Relaxed structures: P3121 BaZnO2(01-12) on Cmcm BaZnOS(010)

1 cell of BaZnO2(01-12) on 3 of BaZnOS(010), with [2-1-10] along [001]; the film is strained by +4.0% and −3.0% in the plane and −0.5% along its normal. The learned potential PET-MAD placed the film on the substrate, for up to three pairs of terminations. DFT then relaxed up to 6 Å on each side of the interface, with the rest of the substrate held and the rest of the film rigid, and the same atoms of each slab alone.

The interface (39 Ba, 60 O, 18 S and 39 Zn atoms), relaxed in r2SCAN+rVV10:
156
Lattice="0 6.0943 0 -11.7958 0 0 0 0 51.2" pbc="T T F"
S -9.831 1.525 6.772
S -5.899 1.525 6.772
S -1.967 1.525 6.772
Zn -7.866 1.521 7.94
Zn -3.934 1.521 7.94
Zn -0.002 1.521 7.94
Ba -9.829 4.568 7.94
Ba -5.896 4.568 7.94
Ba -1.965 4.568 7.94
O -7.868 3.073 9.234
O -3.936 3.073 9.234
O -0.004 3.073 9.234
O -7.867 6.058 9.223
O -3.935 6.058 9.223
O -0.003 6.058 9.223
Zn -7.864 4.57 10.522
Zn -3.932 4.57 10.522
Zn 0 4.57 10.522
Ba -9.826 1.526 10.578
Ba -5.894 1.526 10.578
Ba -1.962 1.526 10.578
S -9.83 4.571 11.718
S -5.898 4.571 11.718
S -1.966 4.571 11.718
S -7.864 1.524 13.17
S -3.932 1.524 13.17
S 0 1.524 13.17
Ba -7.864 4.571 14.282
Ba -3.932 4.571 14.282
Ba 0 4.571 14.282
Zn -9.83 1.524 14.389
Zn -5.898 1.524 14.389
Zn -1.966 1.524 14.389
O -9.83 0 15.653
O -5.898 0 15.653
O -1.966 0 15.653
O -9.83 3.047 15.653
O -5.898 3.047 15.653
O -1.966 3.047 15.653
Zn -9.83 4.571 16.917
Zn -5.898 4.571 16.917
Zn -1.966 4.571 16.917
Ba -7.864 1.524 17.025
Ba -3.932 1.524 17.025
Ba 0 1.524 17.025
S -7.864 4.571 18.136
S -3.932 4.571 18.136
S 0 4.571 18.136
S -9.805 1.532 19.56
S -5.911 1.519 19.606
S -1.946 1.518 19.598
Ba -9.84 4.591 20.64
Ba -5.936 4.56 20.718
Ba -1.962 4.563 20.68
Zn -11.752 1.539 20.803
Zn -3.925 1.502 20.788
Zn -7.856 1.551 20.858
O -11.711 0.021 22.051
O -7.913 0.067 22.139
O -3.933 3.001 22.059
O -11.704 3.059 22.06
O -8.006 3.1 22.06
O -3.947 6.07 22.051
Zn -3.935 4.531 23.265
Zn -7.959 4.606 23.297
Zn -0.002 4.597 23.262
Ba -1.89 1.514 23.499
Ba -9.768 1.567 23.481
Ba -5.568 1.442 23.633
S -5.976 4.495 24.426
S -1.975 4.577 24.437
S -9.931 4.645 24.623
O -3.529 1.522 25.466
O -0.197 1.209 26.162
O -8.622 1.307 26.265
Zn -10.312 0.389 26.567
Zn -2.187 0.862 26.674
Ba -4.191 3.821 26.837
Zn -6.848 0.891 26.863
Ba -0.385 3.735 26.91
Ba -8.016 3.96 26.999
O -6.109 5.524 27.673
O -6.155 2.361 27.871
O -2.252 5.429 27.872
O -10.356 5.23 28.133
O -2.157 2.381 28.389
Ba -4.342 0.711 29.338
Zn -2.512 4.011 29.369
Ba -0.444 0.689 29.493
Ba -8.247 0.754 29.609
Zn -6.195 3.424 29.554
O -7.934 4.218 29.64
Zn -9.886 4.132 29.745
O -4.441 4.12 29.734
O -10.325 2.366 30.388
O -1.82 5 30.833
O -6.496 1.951 31.004
O -9.992 5.399 31.321
Zn -10.355 1.048 32.065
O -3.808 1.173 32.173
Zn -2.151 0.244 32.299
Ba -8.063 3.755 32.289
Ba -4.163 3.811 32.262
Ba -0.15 3.829 32.339
O -0.509 1.199 32.45
Zn -5.769 1.033 32.526
O -6.173 5.39 33.254
O -9.602 1.992 33.565
O -2.387 4.998 33.787
O -5.883 2.351 34.104
Zn -6.247 4.095 34.848
Ba -0.054 0.764 35.045
O -11.495 4.22 34.956
Ba -3.955 0.708 35.072
Ba -7.837 0.782 35.122
Zn -9.838 3.291 35.082
O -8.196 4.246 35.233
Zn -1.661 4.08 35.309
O -2.064 2.343 36.038
O -5.494 5.039 36.348
O -10.074 1.951 36.571
O -1.775 5.399 36.887
Zn -2.138 1.048 37.631
O -7.386 1.173 37.74
Ba -7.741 3.811 37.828
Zn -5.73 0.244 37.865
Ba -11.642 3.755 37.856
Ba -3.729 3.829 37.905
O -4.087 1.199 38.017
Zn -9.348 1.033 38.092
O -9.752 5.39 38.821
O -1.385 1.992 39.131
O -5.959 5.035 39.333
O -9.473 2.336 39.641
Zn -9.822 4.056 40.425
Ba -11.463 0.725 40.502
O -3.282 4.27 40.513
Ba -7.48 0.678 40.637
Ba -3.736 0.819 40.664
Zn -1.667 3.299 40.66
O -11.785 4.201 40.728
Zn -5.239 4.095 40.843
O -5.768 2.376 41.387
O -9.173 4.809 42.077
O -1.841 2.039 42.253
O -5.398 5.401 42.433
Zn -9.392 0.37 43.13
O -11.075 1.084 43.13
Zn -1.199 0.636 43.324
Ba -11.39 3.689 43.268
Zn -5.754 0.878 43.423
O -7.754 1.116 43.351
Ba -7.176 3.609 43.512
Ba -3.503 3.761 43.513
O -1.455 5.097 44.015
O -5.224 2.295 44.433

The strained slab of P3121 BaZnO2(01-12) alone (21 Ba, 42 O and 21 Zn atoms), relaxed in r2SCAN+rVV10:
84
Lattice="0 6.0943 0 -11.7958 0 0 0 0 32" pbc="T T F"
O -2.691 2.288 6.65
O -6.449 5.093 7.048
Ba -0.729 3.607 7.573
Ba -4.399 3.758 7.596
Zn -6.687 0.636 7.741
Zn -2.159 0.878 7.68
O -0.152 1.113 7.726
Ba -8.307 3.692 7.814
Zn -10.299 0.386 7.916
O -8.604 1.079 7.938
O -2.5 5.375 8.641
O -6.058 2.034 8.826
O -10.515 4.825 8.984
O -2.15 2.35 9.666
Zn -2.647 4.075 10.244
Ba -0.403 0.665 10.438
Ba -4.171 0.804 10.434
Zn -6.234 3.286 10.428
O -7.914 4.195 10.353
Ba -8.249 0.727 10.568
Zn -9.887 4.055 10.645
O -4.612 4.253 10.576
O -10.236 2.332 11.412
O -1.934 5.044 11.737
O -6.498 1.951 11.924
O -9.995 5.399 12.24
Zn -10.358 1.048 12.984
O -3.81 1.173 13.093
Zn -2.154 0.244 13.218
Ba -8.066 3.755 13.209
Ba -4.165 3.811 13.181
Ba -0.153 3.829 13.258
Zn -5.772 1.033 13.445
O -0.511 1.199 13.37
O -6.175 5.391 14.174
O -9.605 1.992 14.484
O -2.39 4.998 14.707
O -5.886 2.352 15.024
Zn -6.249 4.096 15.768
O -11.498 4.22 15.876
Ba -3.957 0.708 15.992
Ba -7.84 0.782 16.041
Ba -0.057 0.764 15.964
Zn -9.841 3.291 16.002
Zn -1.663 4.08 16.229
O -8.198 4.246 16.153
O -2.067 2.344 16.957
O -5.496 5.039 17.268
O -10.077 1.951 17.49
O -1.777 5.399 17.807
Zn -2.14 1.048 18.551
O -7.389 1.173 18.66
Ba -7.744 3.811 18.748
Zn -5.732 0.244 18.785
Ba -11.644 3.755 18.775
Ba -3.731 3.829 18.825
O -4.09 1.199 18.936
Zn -9.35 1.033 19.012
O -9.754 5.391 19.741
O -1.388 1.992 20.051
O -5.962 5.035 20.252
O -9.476 2.336 20.56
Zn -9.824 4.056 21.345
Ba -11.466 0.725 21.422
O -3.284 4.27 21.433
Ba -7.482 0.678 21.556
Ba -3.739 0.819 21.584
Zn -1.669 3.299 21.579
O -11.787 4.202 21.647
Zn -5.242 4.096 21.763
O -5.771 2.376 22.307
O -9.176 4.81 22.996
O -1.843 2.039 23.173
O -5.401 5.401 23.352
Zn -9.394 0.37 24.05
O -11.078 1.084 24.05
Zn -1.201 0.636 24.244
Ba -11.392 3.689 24.188
Zn -5.756 0.879 24.343
O -7.756 1.116 24.27
Ba -7.179 3.609 24.432
Ba -3.506 3.761 24.433
O -1.457 5.097 24.934
O -5.227 2.295 25.353
